Relaxed point defects in BaSrTi2O6 (I4mm)

Each is one defect in a periodic cell, named by the atoms that it adds and removes. Nearby atoms may have rearranged, and its site needn't be the most stable one. Unless it was free, the lattice is the bulk crystal's, which may come from another functional.

One O vacancy (Ba6O35Sr6Ti12, charge +2), loosely relaxed in HSE06:
59
Lattice="2.7871 -8.3613 -4.0103 8.3613 -2.7871 4.0103 -2.7871 -8.3613 4.0103" pbc="T T T"
Ba 2.781 -8.397 -3.989
Ti 2.773 -11.161 -2.035
O 1.434 -6.922 -2.022
O 1.41 -9.743 -1.911
O 4.176 -9.74 -1.937
O 6.973 -9.741 -1.924
O 1.375 -12.579 -1.847
Ti 2.783 -5.577 -1.698
Sr 2.869 -13.939 0.024
Ba 0.004 -11.11 0.028
Ba 5.573 -11.145 0.018
Sr 2.761 -8.428 0.025
Sr 8.26 -8.374 -0.014
Ba -0.009 -5.579 0.03
Ba 5.589 -5.561 0.033
O 5.618 -13.952 0.094
O 8.36 -11.175 0.11
O 2.801 -11.137 0.112
O -0.007 -8.327 0.136
O 5.547 -8.333 0.082
O 2.787 -5.575 0.087
O 0 -2.819 0.125
Ti 2.768 -16.731 1.945
Ti 2.778 -11.151 1.944
Ti 8.347 -11.154 1.936
Ti 5.553 -8.366 1.919
O 1.371 -15.267 1.955
Ti 5.577 -13.949 2.029
O -1.354 -12.578 1.978
O 1.372 -12.571 1.99
Ti -0.024 -8.368 1.98
O 4.2 -15.316 2.069
O 4.202 -12.55 2.073
O 6.973 -12.535 2.082
O -1.378 -9.759 2.091
O 1.396 -9.759 2.082
O 4.186 -9.754 2.066
O 6.971 -9.745 2.056
O 4.188 -6.951 2.081
O 6.981 -6.958 2.055
O 1.409 -6.944 2.096
Ti 2.783 -5.592 2.143
O 1.406 -4.194 2.1
O 4.195 -4.18 2.079
O 6.981 -4.189 2.083
O 6.993 -15.371 2.183
O -1.409 -6.91 2.188
Sr 5.57 -11.189 3.943
Sr -0.002 -11.094 4.045
Ba 2.769 -8.386 4.031
Sr 5.597 -5.532 3.965
O 5.574 -13.907 4.099
O 2.806 -11.147 4.132
O 0.016 -8.381 4.119
O 5.577 -8.359 4.067
Ti 5.569 -8.367 5.831
Ti 5.559 -13.944 5.958
Ti 2.779 -11.153 5.973
O 4.205 -9.705 6.182

One O vacancy (Ba6O35Sr6Ti12, charge +1, atomic moments summing to 0.9 μB), loosely relaxed in HSE06:
59
Lattice="2.7871 -8.3613 -4.0103 8.3613 -2.7871 4.0103 -2.7871 -8.3613 4.0103" pbc="T T T"
Ti 2.827 -11.172 -2.01
O 1.338 -12.569 -1.857
O 4.147 -9.754 -1.941
O 1.37 -9.717 -1.922
O 6.967 -9.747 -1.934
Ti 2.794 -5.56 -1.712
Sr 2.893 -13.942 0.039
Ba 0.008 -11.098 0.035
Ba 5.584 -11.146 0.023
Sr 2.794 -8.422 0.006
Sr 8.253 -8.349 0.009
Ba -0.006 -5.564 0.03
O 2.782 -5.57 0.048
Ba 5.598 -5.564 0.035
Ba 0.007 -0.047 0.029
O 8.352 -11.179 0.098
O 2.782 -11.113 0.095
O 5.547 -8.36 0.054
O -0.009 -8.32 0.139
O -0.019 -2.81 0.062
O 5.615 -13.965 0.158
O 1.359 -15.282 1.949
Ti 2.827 -11.154 1.942
Ti 8.38 -11.131 1.933
Ti 5.559 -8.32 1.929
Ti 2.795 -16.703 1.96
Ti 5.623 -13.943 2.03
O 1.364 -12.581 1.969
O 9.779 -9.704 1.965
Ti 0.036 -8.349 1.988
O 6.979 -6.991 2.04
O 4.163 -15.342 2.074
O 6.955 -12.555 2.092
O 4.165 -12.538 2.071
O -1.409 -9.767 2.08
O 1.366 -9.757 2.096
O 4.163 -9.781 2.063
O 6.968 -9.781 2.063
O 1.375 -6.967 2.105
O 4.243 -7.018 2.076
Ti 2.808 -5.565 2.124
O 4.198 -4.172 2.079
O 6.96 -4.195 2.076
O 1.324 -4.145 2.097
O 6.979 -15.401 2.214
O -1.419 -6.904 2.213
Sr 5.596 -11.193 3.95
Sr 0.011 -11.072 4.041
Ba 2.788 -8.37 4.033
Sr 5.616 -5.524 3.992
O 5.557 -13.903 4.091
O 2.79 -11.144 4.13
O 0.012 -8.399 4.12
O 5.584 -8.39 4.072
Ti 5.584 -8.371 5.839
O 6.999 -15.37 5.965
Ti 5.59 -13.918 5.998
Ti 2.788 -11.143 5.976
O 4.2 -9.721 6.185

One interstitial Ba atom (Ba7O36Sr6Ti12, charge +2), loosely relaxed in HSE06:
61
Lattice="2.7871 -8.3613 -4.0103 8.3613 -2.7871 4.0103 -2.7871 -8.3613 4.0103" pbc="T T T"
Ba 2.74 -8.446 -3.937
Ti 2.745 -5.609 -2.02
Ti 2.966 -11.109 -1.894
O 4.291 -9.831 -1.92
O 1.337 -6.952 -1.903
O 4.135 -7.042 -1.897
O 1.383 -4.18 -1.893
O 1.497 -12.739 -1.616
O 1.551 -9.666 -1.647
Ba 5.675 -11.216 0.042
Sr 2.79 -8.353 0.023
Sr 8.366 -8.353 0.017
Sr 2.768 -13.963 0.052
O 5.813 -13.93 0.143
O 5.629 -8.424 0.057
O 2.671 -5.616 0.081
O -0.047 -14.013 0.184
O 8.361 -11.339 0.236
O 2.881 -11.14 0.159
O -0.012 -8.309 0.189
Ba 0.036 -11.173 0.271
O -0.07 -2.808 0.266
Ba 8.473 -14.013 1.216
Ti 5.568 -8.45 1.849
O 4.063 -4.003 1.786
Ti 2.811 -16.72 1.931
O 4.073 -7.095 1.868
Ti 2.603 -5.613 1.883
O 4.135 -15.288 2.01
Ti 5.546 -13.944 2.023
Ti 2.835 -11.118 1.977
Ti -0.011 -8.401 2.005
O 6.986 -7.018 1.979
O 4.267 -18.04 2.095
O 4.184 -12.559 2.075
O 1.381 -12.542 2.102
Ti 8.362 -11.053 2.078
O -1.357 -9.817 2.127
O 4.254 -9.792 2.089
O 6.969 -9.757 2.108
O 1.434 -9.724 2.088
O -1.448 -7.068 2.16
O 1.321 -6.916 2.165
O 1.399 -4.22 2.17
O 6.834 -15.415 2.319
O 6.896 -12.484 2.325
Sr 5.42 -5.489 2.67
Ba 2.76 -13.942 3.763
Sr 0 -11.163 3.976
Sr 5.583 -11.166 4.023
Ba 2.854 -8.295 4.03
O 5.556 -13.966 4.127
O 2.859 -11.048 4.052
O 0.006 -8.408 4.128
Ba 8.268 -8.312 4.062
O 5.567 -8.307 4.27
Ti 5.616 -13.947 5.916
O 4.261 -12.476 5.94
Ti 2.771 -11.013 5.852
Ti 5.608 -8.531 6.115
O 4.163 -9.78 6.174

One interstitial Ba atom (Ba7O36Sr6Ti12, charge +1, atomic moments summing to 0.9 μB), relaxed in HSE06:
61
Lattice="2.7871 -8.3613 -4.0103 8.3613 -2.7871 4.0103 -2.7871 -8.3613 4.0103" pbc="T T T"
Ba 2.737 -8.446 -3.934
Ti 2.758 -5.59 -1.995
Ti 2.991 -11.136 -1.876
O 4.285 -9.802 -1.895
O 4.151 -7.031 -1.914
O 1.337 -6.943 -1.905
O 1.369 -4.18 -1.901
O 1.477 -12.735 -1.612
O 1.516 -9.636 -1.648
Sr 2.798 -8.344 -0.006
Sr 8.381 -8.348 0.026
O 2.713 -5.615 0.033
Sr 2.759 -13.959 0.059
O 5.836 -13.935 0.123
Ba 5.68 -11.207 0.051
O 5.669 -8.43 0.052
O -0.054 -14.011 0.182
O 8.352 -11.318 0.233
O 2.864 -11.113 0.157
O -0.023 -8.315 0.188
Ba 0.023 -11.157 0.261
O -0.039 -2.806 0.262
Ba 8.521 -13.996 1.166
O 4.078 -7.207 1.846
O 4.053 -3.931 1.773
Ti 2.82 -16.733 1.936
Ti 5.58 -8.443 1.854
Ti 2.647 -5.593 1.892
O 4.144 -15.289 1.989
Ti 5.568 -13.94 2.016
O 4.177 -12.586 2.04
Ti 2.848 -11.099 1.981
Ti 0.029 -8.349 2.022
O 6.964 -7.023 2.014
O 4.28 -18.02 2.088
O 1.378 -12.545 2.089
Ti 8.383 -11.051 2.088
O -1.397 -9.833 2.121
O 1.429 -9.752 2.099
O 4.275 -9.841 2.096
O 6.976 -9.769 2.136
O -1.473 -7.079 2.158
O 1.263 -6.962 2.195
O 1.355 -4.188 2.207
O 6.853 -15.399 2.302
O 6.893 -12.507 2.31
Sr 5.314 -5.523 2.638
Ba 2.781 -13.941 3.759
Sr 5.603 -11.164 4.041
Sr -0.011 -11.15 3.958
O 2.884 -11.062 4.049
Ba 2.853 -8.303 4.027
O 5.533 -13.966 4.133
O -0.011 -8.44 4.128
Ba 8.291 -8.31 4.081
O 5.567 -8.306 4.272
Ti 5.601 -13.929 5.943
Ti 2.769 -11.028 5.857
O 4.214 -12.494 5.975
Ti 5.605 -8.523 6.126
O 4.158 -9.772 6.178

Sr in place of one Ti atom (Ba6O36Sr7Ti11), loosely relaxed in r2SCAN:
60
Lattice="2.7871 -8.3613 -4.0103 8.3613 -2.7871 4.0103 -2.7871 -8.3613 4.0103" pbc="T T T"
Ti 5.511 -8.428 -2.052
Ti 2.766 -11.11 -1.954
O 4.297 -9.954 -2.004
O 4.136 -7.319 -1.856
O 1.322 -12.516 -1.833
O 7.051 -9.747 -1.847
O 1.546 -9.539 -1.786
Sr 2.673 -5.592 -1.782
O 1.392 -3.74 -1.593
Sr 7.981 -8.201 -0.088
Sr 2.769 -13.943 0.005
O 8.379 -11.323 0.127
Ba -0.006 -11.171 0.11
O 2.859 -11.086 0.108
Ba 5.587 -11.147 0.075
O 5.523 -8.399 0.143
O 0.183 -8.223 0.055
Ba 5.508 -5.58 0.074
Ba -0.023 -5.497 0.111
O 5.59 -13.902 0.172
Sr 2.861 -8.471 0.203
O 2.744 -5.904 0.414
O 6.916 -15.376 2.047
O 4.088 -15.282 2.022
Ti 5.494 -13.975 2.042
O 1.652 -12.562 1.966
Ti 8.266 -11.296 2.004
Ti 2.793 -11.16 2.029
Ti 0.011 -8.311 1.965
Ti 5.551 -8.331 2.048
O 7.006 -6.978 2.047
O 1.401 -9.779 2.073
O 7.174 -9.737 2.058
O -1.312 -6.879 2.073
O 4.115 -4.166 2.079
O 6.893 -4.208 2.063
O 7.029 -12.59 2.177
O 4.315 -12.487 2.177
O 4.269 -9.752 2.151
Ti 2.744 -5.534 2.162
O 1.313 -4.247 2.151
O 1.362 -6.991 2.299
O 4.276 -6.973 2.25
O 8.297 -16.812 3.922
Sr 5.559 -11.136 4.042
Ba -2.727 -8.476 3.966
Sr 5.556 -5.589 4.01
O 5.562 -14.017 4.091
O 2.717 -11.171 4.111
Sr 0.077 -11.055 4.125
O -0.005 -8.487 4.091
Ba 2.775 -8.388 4.066
O 5.665 -8.377 4.07
O 8.14 -5.539 4.211
O 7.147 -17.571 4.474
O 6.893 -12.361 5.892
O 4.256 -9.849 5.913
Ti 5.545 -8.365 5.933
Ti 5.523 -13.908 5.986
Ti 2.811 -11.133 6.023

Sr in place of one Ti atom (Ba6O36Sr7Ti11, charge +1, atomic moments summing to 0.9 μB), loosely relaxed in r2SCAN:
60
Lattice="2.7871 -8.3613 -4.0103 8.3613 -2.7871 4.0103 -2.7871 -8.3613 4.0103" pbc="T T T"
Ti 5.508 -8.449 -2.058
O 4.289 -9.941 -1.992
Ti 2.762 -11.129 -1.942
O 4.157 -7.302 -1.913
O 1.32 -12.511 -1.827
O 7.06 -9.749 -1.849
O 1.536 -9.529 -1.766
Sr 2.657 -5.624 -1.76
O 1.374 -3.784 -1.627
Sr 7.953 -8.22 -0.079
Sr 2.791 -13.942 0.02
Ba 0.054 -0.173 -0.034
O 8.419 -11.267 0.136
Ba -0.01 -11.148 0.109
O 2.858 -11.088 0.116
Ba 5.593 -11.144 0.07
O 5.512 -8.39 0.131
O 0.126 -8.222 0.075
Ba 5.494 -5.572 0.071
Ba -0.014 -5.49 0.128
Sr 2.837 -2.716 0.105
O 5.599 -13.918 0.18
Sr 2.858 -8.475 0.204
O 2.744 -5.902 0.425
O 4.108 -15.291 2.041
Ti 5.478 -13.974 2.045
O 1.617 -12.53 1.979
Ti 8.254 -11.294 2.012
Ti 2.79 -11.163 2.032
Ti 0.017 -8.331 1.989
Ti 5.54 -8.34 2.036
O 6.997 -6.969 2.033
Ti 8.295 -5.568 1.965
O 6.933 -15.391 2.078
O 1.408 -9.757 2.064
O 7.203 -9.711 2.053
O -1.331 -6.865 2.144
O 4.131 -4.171 2.099
O 6.9 -4.205 2.06
O 7.023 -12.579 2.151
O 4.294 -12.497 2.163
O 4.283 -9.755 2.156
Ti 2.75 -5.541 2.175
O 1.327 -4.24 2.162
O 1.346 -6.983 2.299
O 4.272 -6.979 2.252
O 8.327 -16.821 3.908
Sr 5.55 -11.156 4.05
Sr 5.557 -5.571 3.995
O 5.562 -14.007 4.08
O 2.712 -11.168 4.107
O 0.003 -8.506 4.089
Ba 2.764 -8.388 4.062
O 5.684 -8.369 4.056
O 8.149 -5.551 4.219
O 7.22 -17.511 4.382
O 6.897 -12.373 5.928
O 4.273 -9.842 5.896
Ti 5.535 -8.345 5.878
Ti 2.812 -11.131 6.016

Sr in place of one Ti atom (Ba6O36Sr7Ti11), loosely relaxed in HSE06:
60
Lattice="2.7871 -8.3613 -4.0103 8.3613 -2.7871 4.0103 -2.7871 -8.3613 4.0103" pbc="T T T"
Ti 5.497 -8.442 -2.063
Ti 2.751 -11.116 -1.97
O 4.293 -9.947 -1.995
O 1.331 -12.508 -1.827
O 7.059 -9.757 -1.845
O 1.539 -9.548 -1.777
O 4.155 -7.315 -1.849
Sr 2.689 -5.583 -1.783
O 1.378 -3.751 -1.599
Sr 7.981 -8.224 -0.087
Sr 2.765 -13.947 -0.021
Ba -0.006 -11.172 0.105
O 2.868 -11.078 0.126
Ba 5.585 -11.149 0.063
O 0.191 -8.222 0.076
Ba 5.508 -5.582 0.069
Ba -0.034 -5.498 0.109
O 5.596 -13.902 0.179
O 8.38 -11.332 0.15
Sr 2.853 -8.472 0.196
O 5.528 -8.4 0.167
O 2.734 -5.895 0.415
Ti -0.002 -8.308 1.944
O 6.922 -15.377 2.05
O 4.103 -15.284 2.035
Ti 5.478 -13.982 2.022
O 1.661 -12.54 1.982
Ti 8.253 -11.307 1.993
Ti 2.794 -11.156 2.005
Ti 5.537 -8.335 2.046
O 1.414 -9.774 2.077
O 7.183 -9.748 2.073
O 7.004 -6.968 2.053
O -1.311 -6.882 2.065
Ti 2.726 -5.538 2.147
O 4.122 -4.177 2.079
O 6.902 -4.204 2.063
O 7.031 -12.589 2.189
O 4.319 -12.491 2.179
O 4.282 -9.749 2.171
O 4.27 -6.985 2.24
O 1.319 -4.245 2.151
O 1.362 -6.984 2.31
O 8.322 -16.81 3.922
Sr 5.551 -11.139 4.039
Ba -2.743 -8.472 3.955
Sr 5.55 -5.593 3.988
O 5.563 -14.021 4.1
O 2.713 -11.173 4.132
Sr 0.063 -11.043 4.109
O -0.011 -8.484 4.111
Ba 2.763 -8.387 4.061
O 5.665 -8.357 4.083
O 8.148 -5.533 4.231
O 7.182 -17.53 4.468
O 6.912 -12.358 5.902
O 4.26 -9.843 5.911
Ti 5.526 -8.363 5.924
Ti 5.52 -13.926 5.962
Ti 2.806 -11.143 5.998

Sr in place of one Ti atom (Ba6O36Sr7Ti11, charge -2), loosely relaxed in HSE06:
60
Lattice="2.7871 -8.3613 -4.0103 8.3613 -2.7871 4.0103 -2.7871 -8.3613 4.0103" pbc="T T T"
Ba 2.769 -8.352 -3.959
O 4.305 -9.934 -2.059
Ti 5.612 -8.358 -1.973
Sr 2.792 -5.567 -1.966
Ti 2.843 -11.109 -1.936
O 7.048 -9.738 -1.932
O 1.464 -9.631 -1.88
O 4.148 -7.37 -1.766
Sr 2.895 -13.914 -0.06
O 8.333 -11.238 -0.004
O 2.845 -11.028 -0.015
O 5.481 -13.909 0.122
Ba 0.029 -11.145 0.061
Ba 5.587 -11.149 0.062
O 0.019 -8.355 0.064
O 5.678 -8.411 0.1
Ba 5.592 -5.6 0.066
Ba 0.013 -5.546 0.064
Sr 2.825 -2.705 0.145
Sr 2.809 -8.412 0.169
O 2.761 -5.705 0.315
O 1.806 -12.579 1.804
O 9.331 -9.703 1.866
O 6.888 -15.358 1.973
O 4.099 -15.283 2.047
O 9.683 -15.25 2.02
Ti 5.615 -13.911 2.048
O 7.048 -12.669 2.024
O 4.096 -9.618 2.008
O 7.058 -7.045 2.027
O 6.858 -4.225 2.023
O 4.093 -4.137 2.047
Ti 2.84 -11.15 2.115
Ti 8.367 -11.173 2.115
O 1.29 -9.824 2.085
Ti 0.005 -8.359 2.071
Ti 5.625 -8.409 2.057
O 1.405 -7.059 2.133
O -1.313 -6.867 2.064
Ti 2.85 -5.573 2.091
Ti 8.357 -5.547 2.065
O 1.286 -4.252 2.097
Ti 5.606 -2.783 2.114
O 4.371 -12.394 2.174
O 6.775 -9.91 2.164
O 4.267 -6.89 2.18
O -1.336 -12.122 2.312
O 8.208 -16.719 3.792
Sr 5.538 -16.713 3.944
O 2.719 -11.169 4.017
O 5.594 -8.374 4.023
O 5.597 -13.995 4.076
Sr 5.578 -11.131 4.102
O -0.016 -8.38 4.072
Ba 2.804 -8.364 4.062
Sr 5.603 -5.58 4.069
O 8.208 -5.489 4.089
O 6.826 -12.341 6.01
O 4.205 -9.861 5.963
Ti 5.624 -8.322 6.016

Sr in place of one Ti atom (Ba6O36Sr7Ti11, charge -1, atomic moments summing to 0.9 μB), loosely relaxed in HSE06:
60
Lattice="2.7871 -8.3613 -4.0103 8.3613 -2.7871 4.0103 -2.7871 -8.3613 4.0103" pbc="T T T"
Ba 2.769 -8.352 -3.938
O 4.262 -9.882 -2.047
Ti 5.587 -8.329 -1.958
Ti 2.842 -11.136 -1.931
O 7.04 -9.753 -1.936
O 1.437 -9.669 -1.915
Sr 2.703 -5.472 -1.92
O 4.176 -7.253 -1.845
Sr 2.862 -13.896 -0.011
O 8.334 -11.255 -0.031
Ba 0.043 -11.132 0.02
O 2.837 -11.052 -0.028
Ba 5.569 -5.599 0.042
O 5.5 -13.916 0.117
Ba 5.578 -11.155 0.062
O 0.047 -8.368 0.054
Sr 2.844 -8.423 0.107
O 5.637 -8.399 0.079
Ba -0.011 -5.579 0.108
Sr 2.863 -2.657 0.207
O 2.748 -5.758 0.327
O 1.783 -12.571 1.841
O 9.337 -9.717 1.852
O 6.936 -15.376 1.986
O 4.125 -15.301 2.047
O 9.724 -15.329 2.032
O 7.033 -12.661 2.031
O 4.106 -9.62 2.001
O 7.142 -7.101 2
O -1.361 -7.031 2.002
O 6.901 -4.225 1.99
O 4.116 -4.14 2.026
Ti 5.588 -13.887 2.082
Ti 8.368 -11.178 2.139
Ti 2.804 -11.146 2.121
O 6.774 -9.918 2.148
O 1.327 -9.805 2.07
Ti 5.588 -8.455 2.08
Ti 0.089 -8.309 2.097
Ti 2.886 -5.561 2.105
Ti 8.211 -5.583 2.096
O 1.321 -4.221 2.077
Ti 5.591 -2.761 2.127
O 4.36 -12.415 2.152
O 1.39 -7.034 2.159
O 4.299 -6.881 2.192
O -1.207 -11.83 2.276
O 8.297 -16.765 3.806
Sr 5.496 -16.733 3.927
O 2.745 -11.159 4.008
O 5.606 -8.388 4.011
O 5.581 -14.008 4.052
Sr 5.564 -11.145 4.094
O 0.005 -8.395 4.069
Ba 2.813 -8.354 4.082
Sr 5.557 -5.582 4.139
O 8.157 -5.541 4.068
O 6.862 -12.457 6.046
O 4.192 -9.846 5.977
Ti 5.576 -8.328 6.04

Sr in place of one Ti atom (Ba6O36Sr7Ti11, charge +1, atomic moments summing to 0.9 μB), loosely relaxed in HSE06:
60
Lattice="2.7871 -8.3613 -4.0103 8.3613 -2.7871 4.0103 -2.7871 -8.3613 4.0103" pbc="T T T"
Ti 5.483 -8.464 -2.075
Ti 2.74 -11.135 -1.959
O 4.284 -9.938 -1.99
O 4.168 -7.287 -1.948
O 1.331 -12.49 -1.834
O 7.057 -9.766 -1.844
O 1.535 -9.53 -1.764
Sr 2.698 -5.601 -1.732
O 1.358 -3.796 -1.651
Sr 7.923 -8.254 -0.08
Ba 0.045 -0.182 -0.05
Sr 2.815 -13.938 0.02
Ba 5.586 -11.156 0.067
Ba -0.005 -11.115 0.108
O 2.864 -11.088 0.131
O 5.498 -8.397 0.144
O 0.133 -8.217 0.097
Ba 5.511 -5.581 0.077
Ba -0.026 -5.502 0.131
Sr 2.83 -2.703 0.091
O 5.602 -13.927 0.186
O 8.434 -11.248 0.163
Sr 2.845 -8.485 0.205
O 2.748 -5.896 0.435
Ti 8.29 -5.587 1.945
Ti 5.475 -13.992 2.034
O 1.614 -12.515 1.999
Ti 8.248 -11.297 2.01
Ti 2.787 -11.162 2.009
Ti 0.004 -8.318 1.979
Ti 5.518 -8.339 2.028
O 6.989 -6.968 2.035
O 6.946 -15.402 2.084
O 4.122 -15.303 2.05
O 1.419 -9.751 2.062
O 7.207 -9.718 2.057
O 4.14 -4.187 2.116
O 6.904 -4.207 2.065
O 7.024 -12.58 2.154
O 4.294 -12.519 2.164
O 4.292 -9.767 2.175
O 4.263 -7.001 2.247
O -1.347 -6.847 2.168
Ti 2.731 -5.54 2.171
O 1.329 -4.238 2.164
O 1.345 -6.974 2.312
O 8.334 -16.778 3.912
Sr 5.544 -11.172 4.044
Sr 5.552 -5.567 3.979
O 5.565 -14.011 4.089
O 2.714 -11.176 4.129
O 0.005 -8.521 4.098
Ba 2.754 -8.395 4.064
O 5.685 -8.356 4.054
O 8.165 -5.548 4.231
O 7.267 -17.417 4.349
Ti 5.528 -8.361 5.843
O 6.915 -12.366 5.937
O 4.275 -9.841 5.899
Ti 2.802 -11.142 5.991

One Sr vacancy (Ba6O36Sr5Ti12), loosely relaxed in r2SCAN:
59
Lattice="2.7871 -8.3613 -4.0103 8.3613 -2.7871 4.0103 -2.7871 -8.3613 4.0103" pbc="T T T"
Ti 2.806 -11.335 -2.033
O 6.846 -9.806 -1.924
O 1.396 -4.128 -1.906
O 3.995 -9.697 -1.831
O 2.542 -9.449 -1.602
Sr 2.775 -14.025 0.017
Ba 5.534 -11.159 0.015
Ba 5.556 -5.575 0.015
O 0.008 -13.894 0.091
O 5.56 -13.931 0.112
O 2.793 -11.447 0.127
Ba 0.013 -11.166 0.063
O 5.654 -8.342 0.092
O 2.757 -5.538 0.078
O -0.035 -2.757 0.116
O 8.389 -11.271 0.157
Ti 2.793 -11.171 1.937
Ti 0.048 -8.408 1.924
Ti 5.435 -8.342 1.912
Ti 2.761 -5.659 1.9
Ti 2.826 -16.623 2
O 1.416 -15.281 1.998
O 4.161 -15.341 2.046
O 9.652 -15.196 2.009
Ti 0.015 -13.972 1.984
Ti 5.652 -13.897 1.973
Ti 8.254 -10.962 2.012
O -1.418 -9.723 2.043
O 9.634 -9.664 1.954
Ti 8.344 -5.603 1.984
O 1.408 -4.195 2.034
Ti 5.518 -2.836 1.978
O 6.913 -15.367 2.098
O 7.084 -12.611 2.071
O 1.365 -12.544 2.138
O 1.337 -9.8 2.091
O 4.192 -9.804 2.089
O 6.898 -9.792 2.058
O 6.952 -6.982 2.089
O -1.404 -6.913 2.081
O 1.326 -6.933 2.14
O 4.19 -6.941 2.124
O 4.166 -4.216 2.079
O 6.939 -4.182 2.058
O 4.242 -12.533 2.163
Sr 0.02 -11.169 3.941
Sr 5.523 -5.608 3.919
Sr 5.583 -16.67 3.986
O 8.292 -11.163 4.046
Ba 2.761 -8.39 4.007
Ba 8.334 -8.385 4.015
Ba -2.781 -8.347 4.002
O 5.577 -13.973 4.112
Sr 5.518 -11.174 4.055
O 2.761 -11.146 4.135
O -0.018 -8.415 4.128
O 5.538 -8.399 4.111
Ti 5.526 -8.414 5.976
O 4.116 -9.741 6.122

One Sr vacancy (Ba6O36Sr5Ti12, charge +1, atomic moments summing to 0.9 μB), loosely relaxed in r2SCAN:
59
Lattice="2.7871 -8.3613 -4.0103 8.3613 -2.7871 4.0103 -2.7871 -8.3613 4.0103" pbc="T T T"
Ti 2.785 -11.4 -1.993
Ti 2.809 -5.639 -2.023
O 6.857 -9.802 -1.907
O 1.382 -4.138 -1.89
O 3.988 -9.652 -1.762
O 2.699 -9.361 -1.452
Sr 2.764 -14.016 0.024
Ba 5.563 -11.178 0.036
Ba 5.557 -5.575 0.005
O -0.008 -13.906 0.095
O 5.574 -13.928 0.102
O 2.776 -11.366 0.085
Ba -0.02 -11.178 0.068
O 5.659 -8.342 0.071
O 2.755 -5.541 0.078
O 8.388 -11.281 0.154
O -0.047 -2.677 0.191
Ti 2.784 -11.158 1.944
Ti 0.039 -8.409 1.905
Ti 5.438 -8.341 1.901
Ti 2.765 -5.687 1.893
Ti 2.88 -16.605 2.008
O 1.432 -15.285 1.986
O 4.185 -15.333 2.039
O 9.657 -15.238 2.02
Ti 5.645 -13.904 1.953
Ti 8.229 -10.968 2.007
O 6.903 -9.776 2.048
O -1.419 -9.729 2.045
O 9.67 -9.717 1.967
O 1.391 -4.2 2.035
Ti 5.507 -2.849 1.971
O 6.917 -15.356 2.093
O 7.074 -12.599 2.067
O 1.369 -12.539 2.107
O 4.22 -12.527 2.123
O 1.336 -9.802 2.092
O 4.196 -9.793 2.084
O 6.95 -6.965 2.106
O -1.42 -6.93 2.079
O 1.31 -6.93 2.147
O 4.188 -6.946 2.109
O 4.155 -4.214 2.062
O 6.931 -4.182 2.053
Sr 0.03 -11.176 3.92
Sr 5.519 -5.618 3.917
Sr 5.598 -16.681 4.006
Sr 5.512 -11.184 4.041
O 8.305 -11.168 4.04
Ba 2.753 -8.389 3.998
Ba 8.334 -8.395 4.002
O 5.566 -13.966 4.103
O 2.76 -11.149 4.114
O 5.533 -8.4 4.1
O -0.048 -8.448 4.153
Ti 5.557 -13.963 5.966
Ti 5.495 -8.432 5.961
O 4.109 -9.744 6.109
Ba 5.565 -11.112 7.962

One Sr vacancy (Ba6O36Sr5Ti12, charge +1, atomic moments summing to 0.8 μB), loosely relaxed in HSE06:
59
Lattice="2.7871 -8.3613 -4.0103 8.3613 -2.7871 4.0103 -2.7871 -8.3613 4.0103" pbc="T T T"
Ti 2.782 -11.428 -1.991
Ti 2.807 -5.667 -2.04
O 6.881 -9.779 -1.873
O 1.376 -4.121 -1.883
O 3.976 -9.668 -1.723
O 2.719 -9.356 -1.475
Sr 2.752 -14.033 0.007
Ba 5.566 -11.19 0.028
Ba 5.554 -5.571 0.001
O -0.016 -13.906 0.125
O 5.583 -13.923 0.118
O 2.776 -11.372 0.094
Ba -0.029 -11.193 0.066
O 5.646 -8.335 0.093
O 2.759 -5.535 0.091
O 8.397 -11.283 0.185
O -0.058 -2.672 0.235
Ti 5.657 -13.899 1.935
Ti 2.774 -11.185 1.911
Ti 0.031 -8.428 1.869
Ti 5.414 -8.356 1.882
Ti 2.753 -5.709 1.875
Ti 5.498 -2.865 1.949
Ti 2.899 -16.605 1.995
O 1.422 -15.281 1.997
O 4.179 -15.328 2.039
O 9.67 -15.249 2.045
Ti 8.222 -10.952 1.996
O 6.917 -9.762 2.042
O -1.406 -9.717 2.04
O 9.663 -9.708 1.985
O 1.386 -4.203 2.049
O 6.92 -15.342 2.087
O 7.058 -12.582 2.089
O 1.38 -12.529 2.113
O 4.223 -12.523 2.132
O 1.337 -9.794 2.081
O 4.204 -9.791 2.079
O -1.415 -6.915 2.079
O 1.325 -6.929 2.143
O 4.189 -6.939 2.114
O 6.949 -6.942 2.117
O 4.168 -4.2 2.072
O 6.938 -4.165 2.052
Sr 0.024 -11.182 3.892
Sr 5.53 -5.614 3.9
Sr 5.603 -16.688 3.975
Sr 5.494 -11.196 4.032
O 8.309 -11.165 4.043
Ba 2.752 -8.401 3.983
Ba 8.336 -8.385 3.997
O 5.561 -13.974 4.12
O 2.749 -11.138 4.131
O 5.534 -8.393 4.109
O -0.044 -8.458 4.188
Ti 5.543 -13.984 5.949
Ti 5.495 -8.438 5.933
O 4.126 -9.727 6.112
Ba 5.564 -11.117 7.941
